Relaxed structures from a DFT study of the perfect 60° dislocation in AlAs (F-43m)

They can include metastable forms and reference structures, such as a clean host or a free molecule. Learned potentials proposed many of the starting structures, and made any amorphous part.

A clean dipole's atoms and cell (144 Al and 144 As atoms), relaxed in r2SCAN:
288
Lattice="18.933 -19.7561 -0.9001 22.6942 19.7561 0.4501 0 0 8.0323" pbc="T T T"
As 24.824 -0.434 -0.271
As 23.025 -3.707 -0.018
Al 18.332 -2.873 -0.029
Al 25.333 -2.867 -0.015
As 20.886 -6.992 0.147
Al 23.194 -6.171 0.119
As 16.092 -3.747 0.068
As 30.358 -3.427 0.148
As 20.666 -16.875 0.214
Al 23.04 -16.039 0.209
As 23.206 -13.569 0.232
Al 25.566 -12.775 0.241
As 25.623 -10.28 0.213
Al 20.943 -9.455 0.213
Al 27.965 -9.444 0.246
As 27.975 -6.921 0.177
Al 16.269 -6.189 0.219
Al 30.312 -5.995 0.237
Al 16.138 -16.053 0.273
As 16.292 -13.598 0.332
Al 18.596 -12.749 0.266
As 18.637 -10.29 0.265
Al 14.072 -9.488 0.391
As 14.011 -7.061 0.398
Al 11.625 -3.01 0.427
Al 32.9 -2.763 0.449
As 11.119 -0.63 0.355
As 11.784 -10.304 0.518
Al 9.463 -6.376 0.628
As 40.477 -0.438 0.615
Al 35.971 0.434 0.649
As 7.142 -7.06 0.737
As 33.578 -0.365 0.709
As 9.451 -3.992 0.757
As 36.524 2.854 0.788
Al 5.165 -2.842 0.892
Al 34.492 7.041 0.906
Al 32.19 3.947 0.954
As 32.173 6.347 1.01
As 5.744 -0.428 1.086
Al 8.185 0.339 1.083
Al 1.22 0.446 1.057
As 8.855 2.757 1.133
As 29.927 3.117 1.069
Al 29.847 10.285 1.113
Al 11.359 3.461 1.246
As 11.332 6.01 1.228
Al 27.583 7.083 1.179
As 13.675 9.455 1.239
As 27.544 9.505 1.204
As 25.33 6.188 1.298
Al 13.664 6.933 1.295
As 20.684 9.448 1.329
Al 16.022 10.276 1.307
Al 22.991 10.291 1.301
As 23.048 12.75 1.333
As 16.09 12.764 1.311
Al 25.354 13.61 1.291
As 16.251 2.843 1.422
Al 25.46 3.743 1.357
As 18.413 6.153 1.365
Al 20.722 6.985 1.357
Al 18.45 13.568 1.352
As 18.656 16.033 1.414
As 25.536 16.063 1.375
Al 21.033 16.884 1.42
As 14.415 -0.526 1.522
As 23.219 2.859 1.456
Al 18.56 3.686 1.451
Al 16.659 0.391 1.626
As 21.36 -0.439 1.712
As 28.267 -0.367 1.725
Al 23.623 0.422 1.698
As 19.52 -3.713 2.001
As 26.623 -3.655 2.036
Al 21.799 -2.878 1.961
Al 30.255 0.92 2.002
As 24.405 -6.977 2.142
Al 19.707 -6.169 2.148
Al 14.917 -2.914 2.056
Al 28.967 -2.765 2.088
Al 19.553 -16.036 2.23
Al 22.056 -12.742 2.24
As 22.11 -10.273 2.223
Al 24.44 -9.457 2.212
As 17.426 -7.012 2.227
Al 26.732 -6.137 2.163
As 17.22 -16.903 2.269
As 19.728 -13.575 2.267
As 29.126 -10.325 2.271
Al 17.494 -9.462 2.278
As 31.484 -6.89 2.272
Al 15.195 -12.742 2.353
As 15.208 -10.303 2.385
Al 12.865 -6.265 2.423
Al 33.866 -6.138 2.414
As 12.74 -3.847 2.417
Al 10.634 -9.534 2.547
As 34.034 -3.656 2.464
Al 36.471 -2.868 2.526
As 10.606 -7.132 2.611
As 37.026 -0.443 2.647
Al 39.402 0.422 2.632
Al 6.053 -6.215 2.767
Al 8.447 -3.104 2.803
Al 32.657 0.696 2.756
Al 35.521 3.783 2.815
As 6.133 -3.781 2.876
As 33.228 3.064 2.935
As 35.594 6.21 2.895
Al 31.034 7.109 3.039
As 9.014 -0.732 3.107
As 2.296 -0.41 3.06
Al 4.677 0.442 3.091
As 5.243 2.872 3.115
Al 7.678 3.628 3.138
Al 28.778 3.908 3.106
As 30.999 9.516 3.1
As 7.789 6.121 3.155
As 28.742 6.316 3.169
Al 10.163 6.902 3.218
Al 12.51 10.332 3.229
Al 26.414 10.317 3.228
As 12.665 2.731 3.285
As 14.886 6.13 3.323
Al 24.176 7.011 3.311
As 17.195 9.446 3.323
As 24.128 9.461 3.301
Al 19.525 10.27 3.338
As 26.443 12.754 3.283
Al 13.132 0.265 3.43
As 26.61 2.906 3.368
Al 14.991 3.642 3.393
As 21.893 6.161 3.368
Al 17.216 6.968 3.362
As 19.594 12.738 3.357
Al 21.924 13.58 3.351
As 22.131 16.039 3.418
Al 24.47 16.916 3.397
As 19.769 2.86 3.481
Al 22.049 3.704 3.452
As 17.885 -0.44 3.678
As 24.824 -0.434 3.746
Al 20.154 0.413 3.682
Al 27.048 0.494 3.688
As 23.025 -3.707 3.998
Al 18.332 -2.873 3.987
Al 25.333 -2.867 4.001
Al 23.194 -6.171 4.135
As 16.091 -3.747 4.084
As 20.666 -16.875 4.23
Al 23.04 -16.039 4.225
As 23.206 -13.569 4.248
As 25.623 -10.28 4.229
Al 20.943 -9.455 4.229
As 20.886 -6.992 4.163
As 27.975 -6.921 4.193
Al 16.269 -6.189 4.235
As 30.358 -3.427 4.164
Al 16.138 -16.053 4.289
As 16.292 -13.598 4.348
Al 25.566 -12.775 4.257
Al 18.596 -12.749 4.282
As 18.637 -10.29 4.281
Al 27.965 -9.444 4.263
Al 30.312 -5.995 4.253
Al 14.072 -9.488 4.407
As 14.011 -7.061 4.414
Al 11.625 -3.01 4.444
As 11.119 -0.63 4.371
As 11.784 -10.304 4.534
Al 32.899 -2.763 4.465
Al 9.463 -6.376 4.644
As 40.477 -0.438 4.632
As 33.576 -0.364 4.725
Al 35.97 0.434 4.666
As 7.142 -7.06 4.753
As 9.451 -3.992 4.773
As 36.524 2.854 4.804
Al 5.165 -2.842 4.908
Al 34.492 7.041 4.922
Al 32.19 3.947 4.97
As 32.173 6.346 5.026
As 5.744 -0.428 5.103
Al 8.185 0.339 5.1
Al 1.22 0.446 5.073
As 8.855 2.757 5.149
As 29.927 3.117 5.086
Al 29.847 10.285 5.129
As 11.332 6.01 5.244
Al 27.583 7.083 5.195
As 27.544 9.505 5.221
Al 11.359 3.461 5.262
As 25.33 6.188 5.314
Al 13.664 6.933 5.311
As 20.684 9.448 5.346
As 13.675 9.455 5.255
Al 16.022 10.276 5.323
Al 22.991 10.291 5.317
As 23.048 12.75 5.349
As 16.09 12.763 5.327
Al 25.354 13.61 5.307
As 16.251 2.843 5.438
Al 25.46 3.743 5.373
As 18.413 6.153 5.381
Al 20.722 6.985 5.373
Al 18.45 13.568 5.368
As 18.656 16.033 5.43
As 25.536 16.063 5.391
Al 21.034 16.884 5.436
As 14.415 -0.526 5.538
As 23.219 2.859 5.472
Al 18.56 3.686 5.468
Al 16.659 0.391 5.642
As 21.36 -0.439 5.728
As 28.268 -0.367 5.742
Al 23.623 0.422 5.714
As 19.52 -3.713 6.018
Al 21.799 -2.878 5.977
Al 30.255 0.92 6.02
As 26.623 -3.655 6.052
Al 14.917 -2.914 6.072
Al 28.967 -2.765 6.104
Al 19.553 -16.036 6.246
As 22.11 -10.273 6.239
Al 24.44 -9.457 6.229
As 17.426 -7.012 6.243
As 24.405 -6.977 6.158
Al 19.707 -6.169 6.164
Al 26.732 -6.137 6.179
As 17.22 -16.903 6.285
As 19.728 -13.575 6.283
Al 22.056 -12.742 6.257
As 29.126 -10.325 6.287
Al 17.494 -9.462 6.295
As 31.484 -6.89 6.288
Al 15.195 -12.742 6.369
As 15.208 -10.303 6.401
Al 12.866 -6.265 6.439
Al 33.866 -6.138 6.43
As 12.74 -3.847 6.433
As 34.034 -3.656 6.48
Al 36.472 -2.868 6.542
Al 10.634 -9.534 6.563
As 10.606 -7.132 6.627
Al 39.402 0.422 6.648
As 37.027 -0.443 6.663
Al 6.053 -6.215 6.783
Al 8.447 -3.104 6.819
Al 32.657 0.696 6.773
Al 35.521 3.783 6.831
As 6.133 -3.781 6.892
As 35.594 6.21 6.911
As 33.228 3.064 6.951
As 9.014 -0.732 7.123
As 2.296 -0.41 7.076
Al 4.677 0.442 7.107
As 5.243 2.872 7.131
Al 28.778 3.908 7.121
Al 31.034 7.109 7.055
As 30.999 9.516 7.116
Al 7.678 3.628 7.154
As 7.789 6.121 7.171
As 28.742 6.316 7.185
Al 10.163 6.902 7.234
Al 12.51 10.332 7.245
Al 26.414 10.317 7.244
As 12.665 2.731 7.301
As 14.886 6.13 7.339
Al 24.176 7.011 7.327
As 17.195 9.446 7.339
As 24.128 9.461 7.317
As 26.443 12.754 7.3
Al 13.131 0.265 7.447
As 26.61 2.906 7.384
Al 14.991 3.642 7.409
As 21.893 6.161 7.384
Al 17.216 6.968 7.378
Al 19.525 10.27 7.354
As 19.594 12.738 7.373
Al 21.924 13.58 7.367
As 22.131 16.039 7.435
Al 24.47 16.916 7.414
As 19.769 2.86 7.498
Al 22.049 3.704 7.468
As 17.885 -0.44 7.694
Al 20.154 0.413 7.698
Al 27.048 0.494 7.704

A clean dipole's atoms and cell (144 Al and 144 As atoms), relaxed in r2SCAN:
288
Lattice="20.5449 -19.7189 0.0372 20.9968 19.7189 -0.2571 0 0 8.0323" pbc="T T T"
As 32.286 -2.055 0.848
As 39.21 -2.055 0.811
Al 34.601 -1.229 0.829
As 27.708 1.231 0.848
As 34.632 1.231 0.811
Al 30.023 2.057 0.829
Al 36.947 2.057 0.793
As 23.13 4.518 0.847
As 30.054 4.518 0.811
Al 25.445 5.344 0.829
Al 32.369 5.344 0.792
As 18.552 7.805 0.847
As 25.476 7.804 0.81
As 32.399 7.804 0.774
Al 20.867 8.631 0.829
Al 27.791 8.63 0.792
As 13.974 11.091 0.848
As 20.898 11.091 0.811
As 27.821 11.091 0.774
Al 16.289 11.917 0.829
Al 23.213 11.917 0.793
As 16.319 14.377 0.811
As 23.243 14.378 0.774
Al 18.634 15.203 0.792
Al 25.558 15.204 0.756
Al 20.98 18.49 0.756
Al 27.564 -11.089 0.94
As 27.595 -8.628 0.921
Al 22.986 -7.802 0.94
Al 29.91 -7.802 0.903
As 23.017 -5.342 0.921
As 29.94 -5.342 0.885
Al 18.408 -4.516 0.939
Al 25.332 -4.516 0.903
Al 32.255 -4.516 0.866
As 18.439 -2.055 0.921
As 25.362 -2.055 0.884
Al 13.83 -1.228 0.939
Al 20.754 -1.229 0.902
Al 27.677 -1.23 0.866
As 13.861 1.232 0.921
As 20.785 1.232 0.884
Al 9.252 2.058 0.939
Al 16.176 2.058 0.903
Al 23.1 2.058 0.866
As 9.282 4.518 0.921
As 16.207 4.518 0.884
Al 11.597 5.344 0.903
Al 18.522 5.344 0.866
As 11.628 7.805 0.884
Al 13.943 8.631 0.865
As 20.558 -18.487 1.032
As 15.98 -15.201 1.031
As 22.903 -15.201 0.995
Al 18.295 -14.375 1.013
Al 25.218 -14.375 0.977
As 18.326 -11.915 0.994
As 25.249 -11.914 0.958
Al 13.717 -11.089 1.012
Al 20.64 -11.089 0.976
As 13.748 -8.629 0.995
As 20.671 -8.629 0.958
Al 9.139 -7.802 1.013
Al 16.063 -7.803 0.976
As 9.17 -5.342 0.994
As 16.093 -5.342 0.958
Al 11.485 -4.515 0.976
As 4.591 -2.055 0.994
As 11.515 -2.055 0.957
Al 6.906 -1.229 0.976
As 6.937 1.232 0.958
Al 2.328 2.058 0.976
As 35.748 -2.055 2.837
Al 38.063 -1.229 2.819
As 31.17 1.231 2.837
As 38.093 1.231 2.801
Al 33.485 2.057 2.819
As 26.592 4.518 2.837
As 33.515 4.518 2.801
Al 28.907 5.344 2.819
Al 35.83 5.344 2.782
As 22.014 7.805 2.837
As 28.938 7.804 2.8
Al 24.329 8.631 2.818
Al 31.253 8.63 2.782
As 17.436 11.091 2.837
As 24.36 11.091 2.801
Al 19.751 11.917 2.819
Al 26.675 11.917 2.782
As 19.781 14.377 2.801
Al 22.096 15.204 2.782
As 22.127 17.664 2.764
As 28.711 -11.914 2.948
As 24.133 -8.628 2.948
As 31.057 -8.628 2.911
Al 26.448 -7.803 2.929
As 19.555 -5.342 2.947
As 26.479 -5.342 2.911
As 33.402 -5.342 2.875
Al 21.87 -4.516 2.929
Al 28.794 -4.516 2.893
Al 35.717 -4.516 2.856
As 14.977 -2.055 2.947
As 21.901 -2.055 2.91
As 28.824 -2.056 2.874
Al 17.292 -1.229 2.929
Al 24.216 -1.229 2.892
Al 31.139 -1.229 2.856
As 10.399 1.232 2.947
As 17.323 1.232 2.911
As 24.246 1.232 2.874
Al 12.714 2.058 2.929
Al 19.638 2.058 2.892
Al 26.561 2.057 2.856
As 5.82 4.518 2.947
As 12.744 4.518 2.911
As 19.669 4.518 2.874
Al 8.135 5.344 2.929
Al 15.06 5.344 2.892
Al 21.983 5.344 2.855
As 15.09 7.805 2.874
Al 10.481 8.63 2.892
Al 17.405 8.63 2.855
Al 12.827 11.917 2.856
Al 19.411 -17.662 3.04
As 19.442 -15.201 3.021
Al 21.757 -14.375 3.003
As 14.864 -11.915 3.021
As 21.787 -11.915 2.984
Al 17.179 -11.089 3.002
Al 24.102 -11.089 2.966
As 10.286 -8.628 3.021
As 17.209 -8.629 2.984
Al 12.601 -7.802 3.003
Al 19.524 -7.803 2.966
As 5.708 -5.342 3.021
As 12.631 -5.342 2.984
Al 8.023 -4.516 3.002
Al 14.946 -4.516 2.966
As 8.053 -2.055 2.984
Al 3.445 -1.229 3.002
Al 10.368 -1.229 2.965
As 3.475 1.232 2.984
Al 5.79 2.058 2.966
As 39.21 -2.055 4.827
Al 34.601 -1.229 4.845
As 34.632 1.231 4.828
Al 30.023 2.057 4.845
Al 36.947 2.057 4.809
As 30.054 4.518 4.827
Al 25.445 5.344 4.845
Al 32.369 5.344 4.809
As 25.476 7.804 4.826
As 32.399 7.804 4.79
Al 20.867 8.631 4.845
Al 27.791 8.63 4.808
As 20.898 11.091 4.827
As 27.821 11.091 4.79
Al 16.289 11.917 4.845
Al 23.213 11.917 4.809
As 16.319 14.377 4.827
As 23.243 14.378 4.79
Al 18.634 15.203 4.809
Al 25.558 15.204 4.772
Al 20.98 18.49 4.772
As 27.595 -8.628 4.937
Al 29.91 -7.802 4.919
As 23.017 -5.342 4.937
As 29.94 -5.342 4.901
Al 25.332 -4.516 4.919
Al 32.255 -4.516 4.882
As 18.439 -2.055 4.937
As 25.362 -2.055 4.9
As 32.286 -2.055 4.864
Al 20.754 -1.229 4.918
Al 27.677 -1.23 4.882
As 13.861 1.232 4.937
As 20.785 1.232 4.9
As 27.708 1.231 4.864
Al 16.176 2.058 4.919
Al 23.1 2.058 4.882
As 9.282 4.518 4.937
As 16.207 4.518 4.9
As 23.13 4.518 4.864
Al 11.597 5.344 4.919
Al 18.522 5.344 4.882
As 11.628 7.805 4.9
As 18.552 7.805 4.863
Al 13.943 8.631 4.882
As 13.974 11.091 4.864
As 20.558 -18.487 5.048
As 15.98 -15.201 5.047
As 22.903 -15.201 5.011
Al 18.295 -14.375 5.029
Al 25.218 -14.375 4.993
As 18.326 -11.915 5.01
As 25.249 -11.914 4.974
Al 13.717 -11.089 5.028
Al 20.64 -11.089 4.992
Al 27.564 -11.089 4.956
As 13.748 -8.629 5.011
As 20.671 -8.629 4.974
Al 9.139 -7.802 5.029
Al 16.063 -7.803 4.992
Al 22.986 -7.802 4.956
As 9.17 -5.342 5.01
As 16.093 -5.342 4.974
Al 11.485 -4.515 4.992
Al 18.408 -4.516 4.955
As 4.591 -2.055 5.01
As 11.515 -2.055 4.974
Al 6.906 -1.229 4.992
Al 13.83 -1.228 4.955
As 6.937 1.232 4.974
Al 2.328 2.058 4.992
Al 9.252 2.058 4.955
Al 38.063 -1.229 6.835
As 38.093 1.231 6.817
Al 33.485 2.057 6.836
As 33.515 4.518 6.817
Al 28.907 5.344 6.835
Al 35.83 5.344 6.798
As 28.938 7.804 6.816
Al 24.329 8.631 6.834
Al 31.253 8.63 6.798
As 24.36 11.091 6.817
Al 19.751 11.917 6.835
Al 26.675 11.917 6.798
As 19.781 14.377 6.817
Al 22.096 15.204 6.798
As 22.127 17.664 6.78
As 31.057 -8.628 6.927
Al 26.448 -7.803 6.945
As 26.479 -5.342 6.927
As 33.402 -5.342 6.891
Al 21.87 -4.516 6.945
Al 28.794 -4.516 6.909
Al 35.717 -4.516 6.872
As 21.901 -2.055 6.926
As 28.824 -2.056 6.89
As 35.748 -2.055 6.853
Al 17.292 -1.229 6.945
Al 24.216 -1.229 6.908
Al 31.139 -1.229 6.872
As 17.323 1.232 6.927
As 24.246 1.232 6.89
As 31.17 1.231 6.854
Al 12.714 2.058 6.945
Al 19.638 2.058 6.908
Al 26.561 2.057 6.872
As 12.744 4.518 6.927
As 19.669 4.518 6.89
As 26.592 4.518 6.853
Al 8.135 5.344 6.945
Al 15.06 5.344 6.908
Al 21.983 5.344 6.871
As 15.09 7.805 6.89
As 22.014 7.805 6.853
Al 10.481 8.63 6.908
Al 17.405 8.63 6.871
As 17.436 11.091 6.853
Al 12.827 11.917 6.872
As 19.442 -15.201 7.037
Al 21.757 -14.375 7.019
As 14.864 -11.915 7.037
As 21.787 -11.915 7
As 28.711 -11.914 6.964
Al 17.179 -11.089 7.018
Al 24.102 -11.089 6.982
As 10.286 -8.628 7.037
As 17.209 -8.629 7
As 24.133 -8.628 6.964
Al 12.601 -7.802 7.019
Al 19.524 -7.803 6.982
As 5.708 -5.342 7.037
As 12.631 -5.342 7
As 19.555 -5.342 6.963
Al 8.023 -4.516 7.019
Al 14.946 -4.516 6.982
As 8.053 -2.055 7
As 14.977 -2.055 6.963
Al 3.445 -1.229 7.018
Al 10.368 -1.229 6.982
As 3.475 1.232 7.001
As 10.399 1.232 6.964
Al 5.79 2.058 6.982
As 5.82 4.518 6.964
Al 19.411 -17.662 7.056

A clean dipole's atoms and cell (144 Al and 144 As atoms), relaxed in r2SCAN:
288
Lattice="20.8668 -19.6774 -0.0003 20.8695 19.6774 -0.0003 0 0 8.0323" pbc="T T T"
As 20.865 -18.446 1.003
As 16.228 -15.167 1.003
As 23.183 -15.167 1.003
Al 18.546 -14.347 1.003
Al 25.502 -14.347 1.003
As 18.547 -11.888 1.003
As 25.502 -11.887 1.003
Al 13.91 -11.068 1.003
Al 20.865 -11.068 1.003
Al 27.821 -11.067 1.003
As 13.91 -8.608 1.003
As 20.865 -8.608 1.003
As 27.822 -8.608 1.003
Al 9.273 -7.788 1.003
Al 16.228 -7.788 1.003
Al 23.184 -7.788 1.003
Al 30.14 -7.788 1.003
As 9.273 -5.328 1.003
As 16.228 -5.328 1.003
As 23.184 -5.328 1.003
As 30.141 -5.329 1.003
Al 11.591 -4.508 1.003
Al 18.547 -4.509 1.003
Al 25.503 -4.509 1.003
Al 32.459 -4.508 1.003
As 4.635 -2.048 1.003
As 11.591 -2.048 1.003
As 18.548 -2.049 1.003
As 25.504 -2.049 1.003
As 32.46 -2.049 1.003
As 39.416 -2.049 1.003
Al 6.954 -1.229 1.003
Al 13.91 -1.228 1.003
Al 20.866 -1.229 1.003
Al 27.822 -1.229 1.003
Al 34.778 -1.229 1.003
As 6.954 1.231 1.003
As 13.91 1.232 1.004
As 20.867 1.231 1.003
As 27.823 1.231 1.003
As 34.779 1.231 1.003
Al 2.317 2.051 1.004
Al 9.273 2.051 1.003
Al 16.229 2.051 1.003
Al 23.186 2.051 1.003
Al 30.141 2.051 1.003
Al 37.097 2.051 1.003
As 9.273 4.511 1.003
As 16.23 4.511 1.003
As 23.186 4.511 1.003
As 30.142 4.51 1.003
Al 11.592 5.331 1.003
Al 18.548 5.331 1.003
Al 25.505 5.331 1.003
Al 32.46 5.33 1.003
As 11.592 7.79 1.003
As 18.549 7.79 1.003
As 25.505 7.79 1.002
As 32.46 7.79 1.003
Al 13.911 8.61 1.003
Al 20.867 8.61 1.003
Al 27.823 8.61 1.002
As 13.911 11.07 1.004
As 20.868 11.07 1.003
As 27.824 11.069 1.003
Al 16.23 11.889 1.003
Al 23.186 11.89 1.003
As 16.23 14.349 1.003
As 23.186 14.349 1.003
Al 18.549 15.169 1.003
Al 25.505 15.169 1.003
Al 20.868 18.449 1.003
Al 19.706 -17.626 3.011
As 19.706 -15.167 3.011
Al 22.024 -14.347 3.011
As 15.069 -11.888 3.011
As 22.024 -11.887 3.011
As 28.981 -11.887 3.011
Al 17.387 -11.068 3.011
Al 24.343 -11.067 3.011
As 10.432 -8.608 3.011
As 17.387 -8.608 3.011
As 24.343 -8.608 3.011
As 31.3 -8.608 3.011
Al 12.751 -7.788 3.011
Al 19.706 -7.788 3.011
Al 26.662 -7.788 3.011
As 5.795 -5.328 3.011
As 12.751 -5.328 3.011
As 19.706 -5.329 3.011
As 26.663 -5.329 3.011
As 33.619 -5.328 3.011
Al 8.114 -4.508 3.011
Al 15.069 -4.508 3.011
Al 22.025 -4.508 3.011
Al 28.981 -4.509 3.011
Al 35.937 -4.508 3.011
As 8.113 -2.049 3.011
As 15.069 -2.048 3.011
As 22.026 -2.049 3.011
As 28.982 -2.049 3.011
As 35.938 -2.049 3.011
Al 3.476 -1.228 3.011
Al 10.432 -1.228 3.011
Al 17.388 -1.229 3.011
Al 24.344 -1.228 3.011
Al 31.3 -1.229 3.011
Al 38.256 -1.229 3.011
As 3.476 1.231 3.012
As 10.432 1.231 3.011
As 17.389 1.231 3.011
As 24.345 1.231 3.011
As 31.301 1.231 3.011
As 38.257 1.231 3.011
Al 5.795 2.051 3.012
Al 12.751 2.051 3.012
Al 19.708 2.051 3.011
Al 26.664 2.051 3.011
Al 33.619 2.051 3.011
As 5.795 4.511 3.012
As 12.751 4.511 3.011
As 19.708 4.511 3.011
As 26.664 4.511 3.011
As 33.619 4.51 3.011
Al 8.114 5.331 3.012
Al 15.07 5.331 3.011
Al 22.026 5.331 3.011
Al 28.983 5.33 3.011
Al 35.938 5.33 3.011
As 15.07 7.79 3.011
As 22.027 7.791 3.011
As 28.983 7.79 3.011
Al 10.433 8.61 3.011
Al 17.389 8.61 3.011
Al 24.346 8.61 3.011
Al 31.301 8.61 3.011
As 17.389 11.069 3.011
As 24.346 11.07 3.011
Al 12.752 11.89 3.012
Al 19.708 11.89 3.011
Al 26.664 11.89 3.011
As 19.708 14.349 3.011
Al 22.027 15.17 3.011
As 22.027 17.629 3.011
As 20.865 -18.446 5.019
As 16.228 -15.167 5.019
As 23.183 -15.167 5.019
Al 18.546 -14.347 5.019
Al 25.502 -14.347 5.019
As 18.547 -11.888 5.019
As 25.502 -11.887 5.019
Al 13.91 -11.068 5.019
Al 20.865 -11.068 5.019
Al 27.821 -11.067 5.019
As 13.91 -8.608 5.019
As 20.865 -8.608 5.019
As 27.822 -8.608 5.019
Al 9.273 -7.788 5.019
Al 16.228 -7.788 5.019
Al 23.184 -7.788 5.02
Al 30.14 -7.788 5.019
As 9.273 -5.328 5.019
As 16.228 -5.328 5.019
As 23.184 -5.328 5.019
As 30.141 -5.329 5.019
Al 11.591 -4.508 5.019
Al 18.547 -4.509 5.019
Al 25.503 -4.509 5.019
Al 32.459 -4.508 5.019
As 4.635 -2.048 5.019
As 11.591 -2.048 5.019
As 18.548 -2.049 5.019
As 25.504 -2.049 5.019
As 32.46 -2.049 5.019
As 39.416 -2.049 5.019
Al 6.954 -1.229 5.019
Al 13.91 -1.228 5.019
Al 20.866 -1.229 5.019
Al 27.822 -1.229 5.019
Al 34.778 -1.229 5.019
As 6.954 1.231 5.02
As 13.91 1.232 5.02
As 20.867 1.231 5.019
As 27.823 1.231 5.019
As 34.779 1.231 5.019
Al 2.317 2.051 5.02
Al 9.273 2.051 5.019
Al 16.229 2.051 5.019
Al 23.186 2.051 5.019
Al 30.141 2.051 5.019
Al 37.097 2.051 5.019
As 9.273 4.511 5.02
As 16.23 4.511 5.019
As 23.186 4.511 5.019
As 30.142 4.51 5.019
Al 11.592 5.331 5.019
Al 18.548 5.331 5.019
Al 25.505 5.331 5.019
Al 32.46 5.33 5.019
As 11.592 7.79 5.019
As 18.549 7.79 5.019
As 25.505 7.79 5.019
As 32.46 7.79 5.019
Al 13.911 8.61 5.019
Al 20.867 8.61 5.019
Al 27.823 8.61 5.019
As 13.911 11.07 5.02
As 20.868 11.07 5.019
As 27.824 11.069 5.019
Al 16.23 11.889 5.019
Al 23.186 11.89 5.019
As 16.23 14.349 5.02
As 23.186 14.349 5.019
Al 18.549 15.169 5.019
Al 25.505 15.169 5.019
Al 20.868 18.449 5.019
Al 19.706 -17.626 7.027
As 19.706 -15.167 7.027
Al 22.024 -14.347 7.027
As 15.069 -11.888 7.027
As 22.024 -11.887 7.027
As 28.981 -11.887 7.027
Al 17.387 -11.068 7.027
Al 24.343 -11.067 7.027
As 10.432 -8.608 7.027
As 17.387 -8.608 7.027
As 24.343 -8.608 7.028
As 31.3 -8.608 7.027
Al 12.751 -7.788 7.027
Al 19.706 -7.788 7.027
Al 26.662 -7.788 7.027
As 5.795 -5.328 7.027
As 12.751 -5.328 7.027
As 19.706 -5.329 7.027
As 26.663 -5.329 7.027
As 33.619 -5.328 7.027
Al 8.114 -4.508 7.027
Al 15.069 -4.508 7.027
Al 22.025 -4.508 7.027
Al 28.981 -4.509 7.027
Al 35.937 -4.508 7.027
As 8.113 -2.049 7.027
As 15.069 -2.048 7.027
As 22.026 -2.049 7.027
As 28.982 -2.049 7.027
As 35.938 -2.049 7.027
Al 3.476 -1.228 7.027
Al 10.432 -1.228 7.027
Al 17.388 -1.229 7.027
Al 24.344 -1.228 7.027
Al 31.3 -1.229 7.027
Al 38.256 -1.229 7.027
As 3.476 1.231 7.028
As 10.432 1.231 7.028
As 17.389 1.231 7.027
As 24.345 1.231 7.027
As 31.301 1.231 7.027
As 38.257 1.231 7.027
Al 5.795 2.051 7.028
Al 12.751 2.051 7.028
Al 19.708 2.051 7.027
Al 26.664 2.051 7.027
Al 33.619 2.051 7.027
As 5.795 4.511 7.028
As 12.751 4.511 7.028
As 19.708 4.511 7.027
As 26.664 4.511 7.027
As 33.619 4.51 7.027
Al 8.114 5.331 7.028
Al 15.07 5.331 7.027
Al 22.026 5.331 7.027
Al 28.983 5.33 7.027
Al 35.938 5.33 7.027
As 15.07 7.79 7.027
As 22.027 7.791 7.027
As 28.983 7.79 7.027
Al 10.433 8.61 7.027
Al 17.389 8.61 7.027
Al 24.346 8.61 7.027
Al 31.301 8.61 7.027
As 17.389 11.069 7.027
As 24.346 11.07 7.027
Al 12.752 11.89 7.028
Al 19.708 11.89 7.027
Al 26.664 11.89 7.027
As 19.708 14.349 7.028
Al 22.027 15.17 7.027
As 22.027 17.629 7.027
